Relaxed surfaces of NiIrSi2 (Pmn21)

Miller indices refer to the conventional cell with roughly a = 3.2 Å, b = 5.4 Å, c = 6.0 Å. A slab's termination, or an adsorbate's site, needn't be the most stable one. Unless it was free, the lattice is the bulk crystal's, which may come from another functional.

A (101) slab (6 Ir, 6 Ni and 12 Si atoms), relaxed in RPBE with the first 14 atoms held:
24
Lattice="5.2908 0 0 0 6.8994 0 0 0 22.3347" pbc="T T F"
Si 3.048 1.192 6.191
Si 2.243 4.641 6.191
Ni 1.27 2.614 6.887
Ni 4.021 6.064 6.887
Ir 3.89 3.214 7.04
Ir 1.4 6.664 7.04
Si 4.959 1.168 7.878
Si 0.331 4.617 7.878
Si 2.28 2.945 8.921
Si 3.011 6.395 8.921
Ni 1.305 0.934 9.765
Ni 3.986 4.384 9.765
Ir 3.944 1.477 10.084
Ir 1.346 4.926 10.084
Si 0.338 2.913 10.902
Si 4.952 6.362 10.902
Si 2.3 1.24 11.978
Si 2.991 4.69 11.978
Ni 3.981 2.695 12.758
Ni 1.31 6.144 12.758
Ir 1.315 3.27 13.008
Ir 3.975 6.72 13.008
Si 0.426 1.22 13.671
Si 4.865 4.669 13.671

A (101) slab with H added as an adsorbate (1 H, 6 Ir, 6 Ni and 12 Si atoms), relaxed in RPBE with the first 14 atoms held:
25
Lattice="5.2908 0 0 0 6.8994 0 0 0 22.3347" pbc="T T F"
Si 0.426 1.203 6.161
Si 4.865 4.653 6.161
Ir 1.321 3.257 6.81
Ir 3.969 6.707 6.81
Ni 3.987 2.681 7.079
Ni 1.304 6.13 7.079
Si 2.306 1.229 7.853
Si 2.985 4.679 7.853
Si 0.369 2.891 8.921
Si 4.922 6.341 8.921
Ir 3.944 1.477 9.751
Ir 1.346 4.926 9.751
Ni 1.305 0.934 10.069
Ni 3.986 4.384 10.069
Si 2.304 2.947 10.824
Si 2.983 6.39 10.845
Si 4.924 1.038 11.955
Si 0.354 4.507 11.993
Ir 3.857 3.112 12.693
Ir 1.413 6.569 12.687
Ni 1.254 2.484 12.802
Ni 3.997 5.947 12.881
Si 3.013 1.095 13.609
Si 2.242 4.523 13.745
H 1.859 4.363 15.19

A (101) slab with H added as an adsorbate (1 H, 6 Ir, 6 Ni and 12 Si atoms), relaxed in RPBE with the first 14 atoms held:
25
Lattice="5.2908 0 0 0 6.8994 0 0 0 22.3347" pbc="T T F"
Si 3.048 1.192 6.191
Si 2.243 4.641 6.191
Ni 1.27 2.614 6.887
Ni 4.021 6.064 6.887
Ir 3.89 3.214 7.04
Ir 1.4 6.664 7.04
Si 4.959 1.168 7.878
Si 0.331 4.617 7.878
Si 2.28 2.945 8.921
Si 3.011 6.395 8.921
Ni 1.305 0.934 9.765
Ni 3.986 4.384 9.765
Ir 3.944 1.477 10.084
Ir 1.346 4.926 10.084
Si 0.328 2.92 10.88
Si 4.964 6.365 10.891
Si 2.284 1.288 11.99
Si 3.024 4.748 12.032
Ni 3.978 2.742 12.69
Ni 1.3 6.19 12.776
Ir 1.298 3.353 12.943
Ir 3.983 6.776 12.944
Si 0.415 1.3 13.637
Si 4.849 4.711 13.854
H 4.48 4.591 15.309

A (101) slab (6 Ir, 6 Ni and 12 Si atoms), relaxed in RPBE with the first 14 atoms held:
24
Lattice="5.2908 0 0 0 6.8994 0 0 0 22.3347" pbc="T T F"
Si 0.426 1.203 6.161
Si 4.865 4.653 6.161
Ir 1.321 3.257 6.81
Ir 3.969 6.707 6.81
Ni 3.987 2.681 7.079
Ni 1.304 6.13 7.079
Si 2.306 1.229 7.853
Si 2.985 4.679 7.853
Si 0.369 2.891 8.921
Si 4.922 6.341 8.921
Ir 3.944 1.477 9.751
Ir 1.346 4.926 9.751
Ni 1.305 0.934 10.069
Ni 3.986 4.384 10.069
Si 2.333 2.953 10.883
Si 2.958 6.401 10.883
Si 4.956 1.162 11.953
Si 0.338 4.611 11.953
Ir 3.899 3.21 12.807
Ir 1.394 6.659 12.806
Ni 1.28 2.611 12.918
Ni 4.013 6.06 12.916
Si 3.046 1.186 13.626
Si 2.246 4.637 13.629
